Relaxed surfaces of Sr4Be3Si20 (Pm-3n)

Miller indices refer to the conventional cell with roughly a = 10.2 Å. A slab's termination, or an adsorbate's site, needn't be the most stable one. Unless it was free, the lattice is the bulk crystal's, which may come from another functional.

A (111) slab (12 Be, 80 Si and 16 Sr atoms), relaxed in r2SCAN with the first 45 atoms held:
108
Lattice="14.389 0 0 7.1945 12.4612 0 0 0 27.76" pbc="T T F"
Si 2.648 1.529 12.024
Si 11.741 1.529 12.024
Si 7.194 9.404 12.024
Si 13.527 3.107 12.084
Si 19.323 10.161 12.084
Si 10.316 11.654 12.084
Be 12.59 5.192 12.411
Sr 16.188 5.192 12.411
Sr 10.792 8.307 12.411
Be 17.986 8.307 12.411
Be 12.59 11.423 12.411
Sr 16.188 11.423 12.411
Si 6.333 1.046 12.739
Si 10.316 4.961 12.739
Si 4.934 6.454 12.739
Si 4.547 2.625 12.799
Si 9.842 2.625 12.799
Si 7.194 7.211 12.799
Si 15.251 2.112 13.492
Si 8.593 10.659 13.492
Si 19.323 12.152 13.492
Si 14.389 8.307 13.574
Sr 7.194 4.154 13.88
Si 0 0 14.186
Si 13.527 6.196 14.268
Si 16.649 8.617 14.268
Si 12.991 10.11 14.268
Si 7.194 1.096 14.961
Si 9.454 1.854 15.022
Si 4.073 3.347 15.022
Si 4.547 5.682 14.961
Si 9.842 5.682 14.961
Si 8.056 7.261 15.022
Sr 3.597 0 15.349
Be 10.792 0 15.349
Be 1.799 3.115 15.349
Sr 12.59 3.115 15.349
Sr 5.396 9.346 15.349
Be 8.993 9.346 15.349
Si 15.251 5.2 15.676
Si 11.741 6.779 15.736
Si 17.037 6.779 15.736
Si 11.267 9.115 15.676
Si 16.649 10.608 15.676
Si 14.389 11.365 15.736
Si 0 0 8.024
Sr 14.389 8.307 8.108
Si 2.266 0.369 8.376
Si 12.936 1.778 8.376
Si 6.381 10.314 8.376
Si 14.457 5.305 9.126
Si 11.755 9.749 9.126
Si 16.955 9.868 9.126
Si 16.667 6.016 9.293
Si 11.265 7.48 9.293
Si 15.235 11.427 9.293
Sr 5.326 0.83 9.603
Sr 11.007 4.198 9.603
Sr 5.25 7.433 9.603
Si 11.252 0.8 9.771
Be 8.998 0.854 9.815
Si 2.261 2.317 9.771
Si 14.372 3.063 9.782
Be 3.435 4.242 9.815
Be 9.151 7.365 9.815
Si 8.07 9.345 9.771
Si 9.856 10.945 9.782
Si 18.94 10.915 9.782
Si 7.194 4.154 10.304
Si 13.037 6.518 10.576
Si 16.615 8.032 10.576
Si 13.515 10.373 10.576
Sr 0 0 11.01
Si 8.004 2.114 11.347
Si 5.023 4.472 11.347
Si 8.556 5.875 11.347
Si 14.389 8.307 11.283
Si 5.835 2.425 16.41
Si 9.372 3.841 16.41
Si 6.377 6.196 16.41
Si 0 0 16.527
Sr 14.389 8.307 16.756
Si 12.158 0.293 17.205
Si 1.37 1.786 17.205
Si 8.056 10.382 17.205
Si 7.194 4.154 17.45
Be 5.252 0.941 17.963
Be 10.948 4.078 17.963
Si 14.39 5.28 17.961
Si 12.125 6.021 17.999
Be 5.383 7.442 17.963
Si 17.501 7.49 17.999
Si 11.766 9.82 17.961
Si 17.01 9.822 17.961
Si 13.54 11.411 17.999
Sr 9.069 0.889 18.077
Sr 3.43 4.163 18.077
Sr 9.085 7.409 18.077
Si 14.151 3.008 18.36
Si 19.097 10.751 18.36
Si 9.918 11.163 18.36
Si 3.132 0.906 18.564
Si 12.039 2.259 18.564
Si 6.413 9.296 18.564
Si 15.83 6.509 19.412
Si 12.111 7.959 19.412
Si 15.226 10.455 19.412
Si 14.389 8.307 19.75

A (111) slab (12 Be, 80 Si and 16 Sr atoms), relaxed in r2SCAN with the first 42 atoms held:
108
Lattice="14.389 0 0 7.1945 12.4612 0 0 0 27.1485" pbc="T T F"
Si 14.389 5.25 12.106
Si 11.741 9.836 12.106
Si 17.037 9.836 12.106
Si 12.129 6.007 12.167
Si 17.511 7.5 12.167
Si 13.527 11.415 12.167
Be 5.396 1.038 12.494
Sr 8.993 1.038 12.494
Sr 3.597 4.154 12.494
Be 10.792 4.154 12.494
Be 5.396 7.269 12.494
Sr 8.993 7.269 12.494
Si 3.122 0.807 12.821
Si 12.129 2.3 12.821
Si 6.333 9.354 12.821
Si 14.389 3.057 12.881
Si 9.842 10.933 12.881
Si 18.936 10.933 12.881
Si 15.787 6.505 13.574
Si 12.129 7.998 13.574
Si 15.251 10.419 13.574
Si 7.194 4.154 13.657
Sr 0 0 13.962
Si 14.389 8.307 14.268
Si 6.333 2.042 14.35
Si 9.454 4.463 14.35
Si 5.796 5.956 14.35
Si 2.648 1.529 15.043
Si 11.741 1.529 15.043
Si 7.194 9.404 15.043
Si 15.251 3.107 15.104
Si 9.454 10.161 15.104
Si 18.462 11.654 15.104
Sr 12.59 5.192 15.431
Be 16.188 5.192 15.431
Be 10.792 8.307 15.431
Sr 17.986 8.307 15.431
Sr 12.59 11.423 15.431
Be 16.188 11.423 15.431
Si 8.056 1.046 15.758
Si 4.073 4.961 15.758
Si 9.454 6.454 15.758
Si 14.428 8.32 8.098
Sr 7.242 4.222 8.194
Si 12.955 10.091 8.438
Si 13.606 6.205 8.486
Si 16.695 8.695 8.455
Si 9.855 5.612 8.949
Si 13.005 0.026 8.993
Si 0.748 1.147 8.967
Si 8.114 7.211 9.343
Si 7.319 1.144 9.392
Si 3.99 3.296 9.359
Si 9.457 1.86 9.481
Sr 12.452 3.303 9.493
Si 4.507 5.494 9.459
Sr 5.415 9.23 9.547
Sr 10.942 12.429 9.613
Be 10.797 0.137 9.661
Be 16.129 3.104 9.651
Be 9.032 9.085 9.838
Si 11.277 9.091 9.846
Si 16.704 10.658 9.845
Si 15.277 5.199 9.858
Si 11.725 6.738 9.85
Si 17.035 6.815 9.876
Si 14.399 11.332 9.871
Si 5.795 2.394 10.648
Si 9.447 3.942 10.625
Si 6.372 6.249 10.665
Si 7.246 12.319 10.847
Sr 14.382 8.294 11.091
Si 7.208 4.164 11.347
Si 8.089 10.259 11.448
Si 12.131 0.357 11.463
Si 1.397 1.789 11.46
Si 4.575 2.634 15.837
Si 9.813 2.646 15.833
Si 7.131 7.199 15.854
Si 13.551 2.058 16.466
Si 20.231 10.727 16.473
Si 9.381 12.139 16.501
Si 14.413 8.283 16.614
Si 15.263 6.194 17.307
Si 12.178 8.568 17.274
Si 15.724 10.119 17.298
Si 14.376 0.016 17.485
Sr 7.209 4.19 17.632
Si 9.961 5.617 17.916
Be 12.573 3.37 18.045
Si 6.248 7.333 18.02
Be 19.518 9.218 17.978
Be 11.008 12.387 18.035
Si 7.26 1.109 18.069
Si 4.889 1.926 18.095
Si 10.29 3.229 18.106
Si 4.531 5.639 18.068
Sr 9.056 8.864 18.111
Sr 16.055 2.98 18.294
Sr 18.114 12.349 18.271
Si 11.991 6.496 18.352
Si 17.127 7.059 18.405
Si 14.062 11.315 18.415
Si 17.432 9.254 18.715
Si 11.984 10.506 18.664
Si 13.722 5.123 18.794
Si 8.907 1.919 19.538
Si 4.409 3.777 19.516

A (211) slab (18 Be, 120 Si and 24 Sr atoms), relaxed in r2SCAN with the first 54 atoms held:
162
Lattice="14.389 0 0 0 17.6228 0 0 0 27.3636" pbc="T T F"
Si 4.934 2.549 11.854
Si 9.454 11.36 11.854
Sr 7.194 0 12.163
Si 7.194 3.243 12.163
Be 3.597 4.406 12.163
Sr 10.792 4.406 12.163
Si 7.194 5.569 12.163
Sr 7.194 8.811 12.163
Si 7.194 12.054 12.163
Sr 3.597 13.217 12.163
Be 10.792 13.217 12.163
Si 7.194 14.38 12.163
Si 4.934 6.262 12.473
Si 9.454 15.074 12.473
Si 10.316 7.67 12.97
Si 4.073 16.481 12.97
Si 13.527 1.796 13.21
Sr 1.799 7.343 13.202
Be 12.59 7.343 13.202
Si 0.862 10.607 13.21
Be 1.799 16.154 13.202
Sr 12.59 16.154 13.202
Si 0 4.018 13.26
Si 0 12.83 13.26
Si 4.547 1.081 13.692
Si 9.842 1.081 13.692
Si 4.547 9.892 13.692
Si 9.842 9.892 13.692
Si 2.26 4.079 14.017
Si 8.593 6.262 13.966
Si 12.129 12.89 14.017
Si 5.796 15.074 13.966
Si 0.862 0.388 14.205
Si 13.527 9.199 14.205
Si 8.056 2.549 14.275
Si 6.333 11.36 14.275
Si 12.991 5.486 14.515
Si 4.934 7.67 14.463
Si 1.398 14.298 14.515
Si 9.454 16.481 14.463
Si 2.648 1.856 14.788
Si 11.741 1.856 14.788
Si 2.648 10.668 14.788
Si 11.741 10.668 14.788
Si 7.194 7.73 15.221
Si 7.194 16.542 15.221
Si 6.333 1.141 15.271
Sr 5.396 4.406 15.279
Be 8.993 4.406 15.279
Si 8.056 9.953 15.271
Be 5.396 13.217 15.279
Sr 8.993 13.217 15.279
Si 11.267 4.079 15.51
Si 3.122 12.89 15.51
Si 14.329 0.341 7.903
Si 12.145 8.709 7.923
Si 0.06 9.152 7.903
Si 2.244 17.52 7.923
Sr 14.381 5.971 8.021
Sr 0.008 14.782 8.021
Sr 11.15 1.243 8.341
Sr 3.239 10.054 8.341
Be 3.487 1.61 8.376
Si 0.256 2.555 8.447
Si 2.32 3.476 8.402
Be 10.902 10.421 8.376
Si 14.133 11.367 8.447
Si 12.069 12.288 8.402
Si 11.315 4.72 8.853
Si 3.074 13.531 8.853
Si 7.277 1.04 9.03
Si 7.112 9.851 9.03
Si 6.353 7.614 9.061
Si 8.036 16.425 9.061
Sr 5.316 4.534 9.284
Sr 9.073 13.345 9.284
Be 9.239 4.379 9.406
Si 2.677 7.038 9.407
Be 5.15 13.191 9.406
Si 11.712 15.85 9.407
Si 11.77 7.002 9.462
Si 2.619 15.813 9.462
Si 5.049 1.152 9.879
Si 13.003 3.422 9.889
Si 9.34 9.963 9.879
Si 1.386 12.234 9.889
Si 8.098 6.241 10.042
Si 6.291 15.053 10.042
Si 0.884 8.444 10.079
Si 13.505 17.255 10.079
Si 2.271 4.886 10.311
Si 12.118 13.698 10.311
Si 8.597 2.474 10.376
Si 5.792 11.285 10.376
Si 4.537 7.738 10.624
Si 9.852 7.724 10.598
Si 4.537 16.535 10.598
Si 9.852 16.55 10.624
Sr 1.777 1.358 11.01
Sr 12.612 10.17 11.01
Be 12.603 1.494 11.149
Si 0.033 4.886 11.102
Si 13.539 7.055 11.097
Be 1.786 10.305 11.149
Si 14.356 13.697 11.102
Si 0.85 15.867 11.097
Si 10.347 1.126 11.395
Si 4.042 9.937 11.395
Si 2.191 5.445 16.042
Si 12.198 14.256 16.042
Be 3.533 7.287 16.211
Sr 10.853 7.405 16.168
Be 10.856 16.098 16.211
Sr 3.536 16.216 16.168
Sr 14.367 2.974 16.304
Si 14.359 8.504 16.327
Sr 0.022 11.785 16.304
Si 0.03 17.315 16.327
Si 14.321 6.168 16.367
Si 0.068 14.979 16.367
Si 12.158 0.343 16.544
Si 2.231 9.155 16.544
Si 3.144 1.813 17.161
Si 11.245 10.624 17.161
Be 5.406 1.487 17.345
Si 7.98 4.721 17.336
Be 8.983 10.298 17.345
Si 6.409 13.532 17.336
Si 7.139 6.938 17.448
Si 7.25 15.75 17.448
Sr 8.748 1.344 17.679
Sr 5.641 10.156 17.679
Si 2.597 3.977 17.932
Si 11.704 3.957 17.9
Si 2.685 12.768 17.9
Si 11.792 12.788 17.932
Si 1.398 0.452 18.133
Si 4.884 7.075 18.066
Si 12.991 9.264 18.133
Si 9.505 15.887 18.066
Si 6.303 3.34 18.269
Si 8.086 12.151 18.269
Si 8.676 8.387 18.423
Si 5.713 17.198 18.423
Si 4.681 4.86 18.492
Si 13.472 5.436 18.509
Si 9.708 13.671 18.492
Si 0.917 14.248 18.509
Si 12.064 1.673 18.574
Si 9.853 5.113 18.623
Si 2.325 10.485 18.574
Si 4.536 13.924 18.623
Sr 1.92 7.182 19.008
Sr 12.469 15.994 19.008
Be 12.437 7.335 19.135
Be 1.951 16.146 19.135
Si 14.305 1.951 19.186
Si 0.084 10.762 19.186
Si 0.794 4.077 19.501
Si 10.284 7.162 19.468
Si 13.595 12.888 19.501
Si 4.105 15.973 19.468

A (110) slab (12 Be, 80 Si and 16 Sr atoms), relaxed in r2SCAN with the first 40 atoms held:
108
Lattice="10.1745 0 0 0 14.389 0 0 0 29.3276" pbc="T T F"
Sr 5.087 0 12.634
Si 3.215 2.648 12.634
Si 6.96 2.648 12.634
Si 1.872 4.547 12.634
Si 8.302 4.547 12.634
Sr 0 7.194 12.634
Si 1.872 9.842 12.634
Si 8.302 9.842 12.634
Si 3.215 11.741 12.634
Si 6.96 11.741 12.634
Si 3.196 8.056 13.496
Si 6.978 8.056 13.496
Si 1.891 13.527 13.496
Si 8.283 13.527 13.496
Si 0 10.316 14.033
Si 5.087 11.267 14.033
Sr 0 1.799 14.433
Sr 5.087 5.396 14.433
Be 5.087 8.993 14.433
Be 0 12.59 14.433
Si 3.868 2.26 14.894
Si 6.306 2.26 14.894
Si 1.219 4.934 14.894
Si 8.956 4.934 14.894
Si 3.215 0 15.282
Si 6.96 0 15.282
Si 1.872 7.194 15.282
Si 8.302 7.194 15.282
Si 0 8.593 15.756
Si 5.087 12.991 15.756
Be 2.544 3.597 16.232
Be 7.631 3.597 16.232
Sr 2.544 10.792 16.232
Sr 7.631 10.792 16.232
Si 5.087 8.593 16.707
Si 0 12.991 16.707
Si 1.872 0 17.181
Si 8.302 0 17.181
Si 3.215 7.194 17.181
Si 6.96 7.194 17.181
Si 3.942 9.459 7.937
Si 6.233 9.459 7.937
Si 1.146 12.125 7.937
Si 9.029 12.125 7.937
Si 3.587 7.27 8.422
Si 6.588 7.27 8.422
Si 1.501 14.313 8.422
Si 8.674 14.313 8.422
Si 0 1.662 8.485
Si 5.087 5.532 8.485
Be 2.544 10.792 9.039
Be 7.631 10.792 9.039
Sr 2.544 3.597 9.125
Sr 7.631 3.597 9.125
Si 5.087 1.543 9.498
Si 0 5.651 9.498
Si 3.277 0.057 9.933
Si 6.897 0.057 9.933
Si 1.81 7.138 9.933
Si 8.364 7.138 9.933
Si 1.206 9.417 10.339
Si 8.969 9.417 10.339
Si 3.881 12.166 10.339
Si 6.293 12.166 10.339
Be 0 1.752 10.861
Be 5.087 5.443 10.861
Sr 5.087 9.088 10.981
Sr 0 12.496 10.981
Si 5.087 3.149 11.286
Si 0 4.045 11.286
Si 1.923 0.857 11.761
Si 8.252 0.857 11.761
Si 3.164 6.337 11.761
Si 7.01 6.337 11.761
Si 1.216 2.234 17.605
Si 8.958 2.234 17.605
Si 3.871 4.961 17.605
Si 6.304 4.961 17.605
Be 0 8.995 17.976
Be 5.087 12.589 17.976
Sr 5.087 1.867 18.116
Sr 0 5.328 18.116
Si 5.087 10.325 18.374
Si 0 11.259 18.374
Si 1.928 8.089 18.928
Si 8.246 8.089 18.928
Si 3.159 13.494 18.928
Si 7.015 13.494 18.928
Si 3.243 9.871 19.826
Si 6.932 9.871 19.826
Si 1.845 11.712 19.826
Si 8.33 11.712 19.826
Si 1.857 2.624 19.891
Si 8.318 2.624 19.891
Si 3.23 4.57 19.891
Si 6.944 4.57 19.891
Sr 5.087 7.33 20.091
Sr 0 14.253 20.091
Si 3.166 0.767 20.64
Si 7.008 0.767 20.64
Si 1.921 6.428 20.64
Si 8.254 6.428 20.64
Si 0 3.459 21.036
Si 5.087 3.736 21.036
Sr 0 9.242 21.065
Sr 5.087 12.342 21.065
Be 5.087 1.561 21.268
Be 0 5.634 21.268

A (100) slab (12 Be, 80 Si and 16 Sr atoms), relaxed in r2SCAN with the first 54 atoms held:
108
Lattice="10.1745 0 0 0 10.1745 0 0 0 34.5301" pbc="T T F"
Be 2.544 0 12.787
Be 7.631 0 12.787
Si 3.868 1.891 12.787
Si 6.306 1.891 12.787
Sr 0 2.544 12.787
Sr 5.087 5.087 12.787
Sr 0 7.631 12.787
Si 3.868 8.283 12.787
Si 6.306 8.283 12.787
Si 1.891 5.087 14.006
Si 8.283 5.087 14.006
Si 1.219 0 14.678
Si 8.956 0 14.678
Si 3.215 3.215 14.66
Si 6.96 3.215 14.66
Si 3.215 6.96 14.66
Si 6.96 6.96 14.66
Sr 5.087 0 15.331
Be 0 5.087 15.331
Si 1.872 1.872 16.002
Si 8.302 1.872 16.002
Si 5.087 3.868 15.983
Si 5.087 6.306 15.983
Si 1.872 8.302 16.002
Si 8.302 8.302 16.002
Si 0 3.196 16.656
Si 0 6.978 16.656
Sr 0 0 17.875
Si 3.196 1.219 17.875
Si 6.978 1.219 17.875
Be 5.087 2.544 17.875
Sr 2.544 5.087 17.875
Sr 7.631 5.087 17.875
Be 5.087 7.631 17.875
Si 3.196 8.956 17.875
Si 6.978 8.956 17.875
Si 0 3.196 19.094
Si 0 6.978 19.094
Si 1.872 1.872 19.747
Si 8.302 1.872 19.747
Si 1.872 8.302 19.747
Si 8.302 8.302 19.747
Si 5.087 3.868 19.766
Si 5.087 6.306 19.766
Sr 5.087 0 20.418
Be 0 5.087 20.418
Si 1.219 0 21.071
Si 8.956 0 21.071
Si 3.215 3.215 21.09
Si 6.96 3.215 21.09
Si 3.215 6.96 21.09
Si 6.96 6.96 21.09
Si 1.891 5.087 21.743
Si 8.283 5.087 21.743
Sr 0 0 7.721
Si 3.279 1.148 7.826
Si 6.896 1.148 7.826
Si 3.279 9.027 7.826
Si 6.896 9.027 7.826
Be 5.087 2.344 7.899
Be 5.087 7.831 7.899
Sr 2.314 5.087 8.203
Sr 7.86 5.087 8.203
Si 0 3.192 8.962
Si 0 6.983 8.962
Si 1.834 1.862 9.564
Si 8.341 1.862 9.564
Si 5.087 3.864 9.559
Si 5.087 6.31 9.559
Si 1.834 8.312 9.564
Si 8.341 8.312 9.564
Sr 5.087 0 10.338
Be 0 5.087 10.382
Si 1.199 0 10.914
Si 8.975 0 10.914
Si 3.223 3.204 10.901
Si 6.951 3.204 10.901
Si 3.223 6.971 10.901
Si 6.951 6.971 10.901
Si 1.918 5.087 11.595
Si 8.256 5.087 11.595
Sr 5.087 5.087 22.917
Be 2.558 0 22.97
Be 7.616 0 22.97
Si 3.868 1.884 22.968
Si 6.306 1.884 22.968
Si 3.868 8.29 22.968
Si 6.306 8.29 22.968
Sr 0 2.436 23.194
Sr 0 7.739 23.194
Si 1.904 5.087 24.146
Si 8.27 5.087 24.146
Si 1.261 0 24.936
Si 8.913 0 24.936
Si 3.172 3.185 24.853
Si 7.002 3.185 24.853
Si 3.172 6.99 24.853
Si 7.002 6.99 24.853
Be 0 5.087 25.296
Sr 5.087 0 25.501
Si 5.087 3.972 25.915
Si 5.087 6.203 25.915
Si 1.851 1.851 26.201
Si 8.323 1.851 26.201
Si 1.851 8.324 26.201
Si 8.323 8.324 26.201
Si 0 3.165 26.288
Si 0 7.01 26.288

A (210) slab (18 Be, 120 Si and 24 Sr atoms), relaxed in r2SCAN with the first 58 atoms held:
162
Lattice="10.1745 0 0 0 22.751 0 0 0 28.7969" pbc="T T F"
Si 3.868 21.905 11.996
Si 6.306 21.905 11.996
Si 1.872 7.062 12.25
Si 8.302 7.062 12.25
Si 3.196 5.095 12.503
Si 6.978 5.095 12.503
Sr 5.087 2.275 12.55
Be 0 13.651 12.55
Si 0 17.862 12.559
Si 1.219 1.692 12.842
Si 8.956 1.692 12.842
Si 3.215 8.864 12.851
Si 6.96 8.864 12.851
Si 1.891 12.466 13.143
Si 8.283 12.466 13.143
Si 5.087 14.779 13.349
Si 1.872 19.038 13.451
Si 8.302 19.038 13.451
Si 0 15.681 13.65
Be 2.544 0 13.688
Be 7.631 0 13.688
Be 5.087 5.688 13.688
Si 0 7.07 13.726
Sr 5.087 11.375 13.688
Be 5.087 17.063 13.688
Si 1.872 3.713 13.925
Si 8.302 3.713 13.925
Si 5.087 7.972 14.027
Si 1.891 10.285 14.233
Si 8.283 10.285 14.233
Si 3.215 13.887 14.525
Si 6.96 13.887 14.525
Si 1.219 21.059 14.534
Si 8.956 21.059 14.534
Si 0 4.889 14.817
Be 0 9.1 14.826
Sr 5.087 20.476 14.826
Si 3.196 17.656 14.873
Si 6.978 17.656 14.873
Si 1.872 15.689 15.126
Si 8.302 15.689 15.126
Si 3.868 0.846 15.379
Si 6.306 0.846 15.379
Si 3.215 3.112 15.726
Si 6.96 3.112 15.726
Si 5.087 4.589 15.719
Sr 0 1.138 15.963
Sr 2.544 6.825 15.963
Sr 7.631 6.825 15.963
Sr 0 12.513 15.963
Sr 0 18.201 15.963
Si 5.087 9.062 16.208
Si 3.215 10.538 16.2
Si 6.96 10.538 16.2
Si 3.868 12.805 16.547
Si 6.306 12.805 16.547
Si 1.872 20.713 16.8
Si 8.302 20.713 16.8
Si 2.019 16.095 8.04
Si 8.155 16.095 8.04
Si 3.233 14.238 8.082
Si 6.942 14.238 8.082
Sr 5.087 11.809 8.338
Be 0 22.709 8.252
Si 0 4.316 8.363
Si 3.151 18.022 8.362
Si 7.023 18.022 8.362
Si 1.132 10.784 8.51
Si 9.042 10.784 8.51
Si 1.912 5.486 8.843
Si 8.263 5.486 8.843
Si 1.774 21.604 8.752
Si 8.401 21.604 8.752
Sr 5.087 20.554 8.879
Si 0 2.059 8.997
Si 5.087 1.335 9.138
Be 5.087 14.886 9.213
Si 0 16.192 9.17
Si 1.804 12.878 9.316
Si 8.37 12.878 9.316
Be 2.32 9.214 9.389
Be 7.854 9.214 9.389
Si 5.087 17.199 9.409
Be 5.087 3.398 9.608
Si 1.863 19.466 9.692
Si 8.311 19.466 9.692
Si 3.211 0.244 10
Si 6.963 0.244 10
Si 1.208 7.401 9.978
Si 8.966 7.401 9.978
Si 3.121 4.056 10.309
Si 7.054 4.056 10.309
Sr 5.087 6.696 10.303
Si 0 14.037 10.29
Be 0 18.19 10.28
Si 1.826 2.052 10.525
Si 8.348 2.052 10.525
Si 3.862 9.939 10.826
Si 6.312 9.939 10.826
Si 3.184 12.223 11.134
Si 6.991 12.223 11.134
Si 5.087 13.677 11.215
Sr 2.637 15.937 11.169
Sr 7.538 15.937 11.169
Sr 0 4.608 11.424
Sr 0 21.5 11.52
Sr 0 10.161 11.572
Si 3.23 19.666 11.64
Si 6.945 19.666 11.64
Si 5.087 18.212 11.654
Si 0 8.634 17.041
Si 3.149 18.735 17.046
Si 7.025 18.735 17.046
Be 0 4.506 17.074
Sr 5.087 16.106 17.309
Si 1.23 15.345 17.402
Si 8.944 15.345 17.402
Si 3.217 22.497 17.371
Si 6.958 22.497 17.371
Si 1.914 3.372 17.706
Si 8.261 3.372 17.706
Si 5.087 5.593 17.945
Si 1.864 9.768 17.942
Si 8.311 9.768 17.942
Be 5.087 7.821 18.07
Be 5.087 19.301 18.102
Si 0 6.529 18.164
Sr 5.087 2.079 18.304
Be 2.503 13.537 18.282
Be 7.671 13.537 18.282
Si 0 20.722 18.293
Si 5.087 21.56 18.432
Si 1.812 17.344 18.581
Si 8.362 17.344 18.581
Si 1.918 1.194 18.76
Si 8.257 1.194 18.76
Be 0 0.113 18.946
Si 1.142 11.806 18.907
Si 9.033 11.806 18.907
Sr 5.087 10.974 19.146
Si 3.215 4.739 19.194
Si 6.96 4.739 19.194
Si 3.201 8.318 19.166
Si 6.974 8.318 19.166
Si 0 18.617 19.508
Si 1.827 6.553 19.756
Si 8.348 6.553 19.756
Si 3.935 14.409 19.784
Si 6.24 14.409 19.784
Sr 0 14.557 20.134
Si 3.368 16.595 20.144
Si 6.807 16.595 20.144
Si 5.087 18.106 20.132
Sr 0 4.009 20.247
Sr 2.781 20.353 20.231
Sr 7.393 20.353 20.231
Sr 0 8.945 20.375
Si 5.087 22.501 20.705
Si 3.125 1.146 20.822
Si 7.049 1.146 20.822
Si 3.949 3.319 20.937
Si 6.225 3.319 20.937
